Relaxed structures: Fd-3m PrPt2(100) on Fm-3m Cu(100)

1 cell of PrPt2(100) on 5 of Cu(100), with [01-1] along [01-3]; the film is strained by +2.7% and +2.7% in the plane and −3.5% along its normal. The learned potential PET-MAD placed the film on the substrate, for up to three pairs of terminations. DFT then relaxed up to 6 Å on each side of the interface, with the rest of the substrate held and the rest of the film rigid, and the same atoms of each slab alone.

The strained slab of Fd-3m PrPt2(100) alone (6 Pr and 12 Pt atoms), relaxed in r2SCAN+rVV10:
18
Lattice="2.5239 5.0479 0 -5.0479 2.5239 0 0 0 24" pbc="T T F"
Pt -4.376 3.851 7.012
Pt -3.192 6.221 7.008
Pr -1.259 3.779 7.519
Pt 1.271 5.661 8.726
Pt -1.268 6.93 8.723
Pr -3.785 5.035 9.599
Pt -1.895 2.505 10.549
Pt -0.627 5.042 10.553
Pr -2.523 7.558 11.489
Pt 0.001 3.141 12.43
Pt -2.518 4.4 12.437
Pr 0.002 6.3 13.362
Pt -4.41 3.789 14.351
Pt -3.168 6.275 14.357
Pr -1.267 3.775 15.236
Pt 1.186 5.705 16.145
Pt -1.188 6.887 16.141
Pr -3.786 5.044 17.033

The interface (35 Cu, 6 Pr and 12 Pt atoms), relaxed in r2SCAN+rVV10:
53
Lattice="2.5239 5.0479 0 -5.0479 2.5239 0 0 0 35.84" pbc="T T F"
Cu -2.524 2.523 6.517
Cu 0 2.523 6.517
Cu -2.524 5.047 6.517
Cu 0 5.047 6.517
Cu -2.524 7.57 6.517
Cu -1.263 1.261 8.235
Cu -3.787 3.784 8.235
Cu -1.263 3.784 8.235
Cu 1.261 3.784 8.235
Cu -1.263 6.308 8.235
Cu 0.001 0.001 10.013
Cu -2.523 2.525 10.013
Cu 0.001 2.525 10.013
Cu -2.523 5.049 10.013
Cu 0.001 5.049 10.013
Cu -1.262 1.262 11.766
Cu -3.786 3.786 11.766
Cu -1.262 3.786 11.766
Cu 1.262 3.786 11.766
Cu -1.262 6.31 11.766
Cu -5.042 2.522 13.536
Cu -2.529 5.038 13.544
Cu -0.003 5.047 13.546
Cu -2.517 2.514 13.553
Cu 0.007 2.528 13.554
Cu -1.255 1.233 15.311
Cu -3.777 3.767 15.314
Cu -1.254 3.799 15.331
Cu 1.287 3.804 15.333
Cu -1.285 6.291 15.319
Cu -2.513 2.486 16.985
Cu 0.041 2.508 17.005
Cu -2.562 5.042 17.12
Cu 0.033 4.999 17.132
Cu -0.034 0.076 17.184
Pt -1.198 6.353 18.881
Pr -1.34 3.318 19.447
Pt -4.556 3.296 20.443
Pt -3.278 5.855 20.467
Pr 0.053 5.757 21.387
Pt -0.143 2.68 22.294
Pt -2.678 3.941 22.324
Pr -2.572 7.046 23.21
Pt -2.007 2.032 24.172
Pt -0.745 4.556 24.172
Pr -3.837 4.522 25.145
Pt 1.113 5.201 26.079
Pt -1.39 6.453 26.104
Pr -1.249 3.231 26.966
Pt -4.612 3.368 27.931
Pt -3.372 5.825 27.927
Pr -0.133 5.825 29.035
Pt -2.351 3.766 29.378

The strained slab of Fd-3m PrPt2(100) alone (6 Pr and 12 Pt atoms), relaxed in r2SCAN+rVV10:
18
Lattice="2.5239 5.0479 0 -5.0479 2.5239 0 0 0 24" pbc="T T F"
Pt -1.065 6.272 6.811
Pr -1.342 3.26 7.244
Pt -4.585 3.248 8.276
Pt -3.283 5.857 8.275
Pr 0.057 5.715 9.238
Pt -0.076 2.625 10.121
Pt -2.596 3.886 10.063
Pr -2.543 7.013 11.071
Pt -1.972 1.996 11.992
Pt -0.71 4.52 11.992
Pr -3.802 4.486 12.965
Pt 1.148 5.165 13.898
Pt -1.355 6.418 13.923
Pr -1.214 3.196 14.786
Pt -3.337 5.79 15.746
Pt -4.577 3.333 15.751
Pr -0.098 5.79 16.854
Pt -2.317 3.73 17.198

The interface (35 Cu, 6 Pr and 12 Pt atoms), relaxed in r2SCAN+rVV10:
53
Lattice="2.5239 5.0479 0 -5.0479 2.5239 0 0 0 35.84" pbc="T T F"
Cu -2.524 2.523 6.801
Cu 0 2.523 6.801
Cu -2.524 5.047 6.801
Cu 0 5.047 6.801
Cu -2.524 7.57 6.801
Cu -1.263 1.261 8.518
Cu -3.787 3.784 8.518
Cu -1.263 3.784 8.518
Cu 1.261 3.784 8.518
Cu -1.263 6.308 8.518
Cu 0.001 0.001 10.296
Cu -2.523 2.525 10.296
Cu 0.001 2.525 10.296
Cu -2.523 5.049 10.296
Cu 0.001 5.049 10.296
Cu -1.262 1.262 12.05
Cu -3.786 3.786 12.05
Cu -1.262 3.786 12.05
Cu 1.262 3.786 12.05
Cu -1.262 6.31 12.05
Cu -5.038 2.528 13.814
Cu 0.005 2.519 13.837
Cu -2.498 2.553 13.831
Cu -2.548 5.045 13.849
Cu -0.007 5.043 13.813
Cu -1.237 6.342 15.495
Cu -1.212 1.215 15.572
Cu -1.256 3.789 15.649
Cu 1.196 3.829 15.613
Cu -3.793 3.79 15.71
Cu -2.5 2.276 17.244
Cu -2.44 5.271 17.181
Cu -0.054 2.571 17.467
Cu 2.43 5.081 17.537
Cu -0.061 5.013 17.673
Pr -3.091 3.84 19.273
Pt -1.147 1.275 19.619
Pt 0.173 3.797 19.886
Pr -1.645 6.259 20.749
Pt 0.704 1.821 21.794
Pt -1.736 3.048 21.757
Pr 0.828 4.972 22.626
Pt -3.637 2.428 23.609
Pt -2.361 4.99 23.584
Pr -0.488 2.452 24.542
Pt 2.051 4.333 25.502
Pt -0.499 5.611 25.498
Pr -3.015 3.715 26.465
Pt -1.119 1.182 27.324
Pt 0.146 3.719 27.32
Pr -1.751 6.241 28.724
Pt 0.858 1.777 29.066
Pt -1.845 3.128 29.06

The strained slab of Fd-3m PrPt2(100) alone (6 Pr and 12 Pt atoms), relaxed in r2SCAN+rVV10:
18
Lattice="2.5239 5.0479 0 -5.0479 2.5239 0 0 0 24" pbc="T T F"
Pr -3.355 3.896 7.078
Pt -1.099 1.107 7.976
Pt 0.25 3.782 7.979
Pr -1.678 6.214 8.924
Pt -1.81 3.137 9.655
Pt 0.755 1.85 9.853
Pr 0.843 4.965 10.762
Pt -3.595 2.451 11.672
Pt -2.336 4.97 11.675
Pr -0.47 2.467 12.6
Pt 2.068 4.348 13.56
Pt -0.481 5.625 13.556
Pr -2.997 3.73 14.523
Pt -1.101 1.197 15.382
Pt 0.163 3.733 15.378
Pr -1.733 6.256 16.782
Pt 0.876 1.792 17.124
Pt -1.827 3.143 17.118
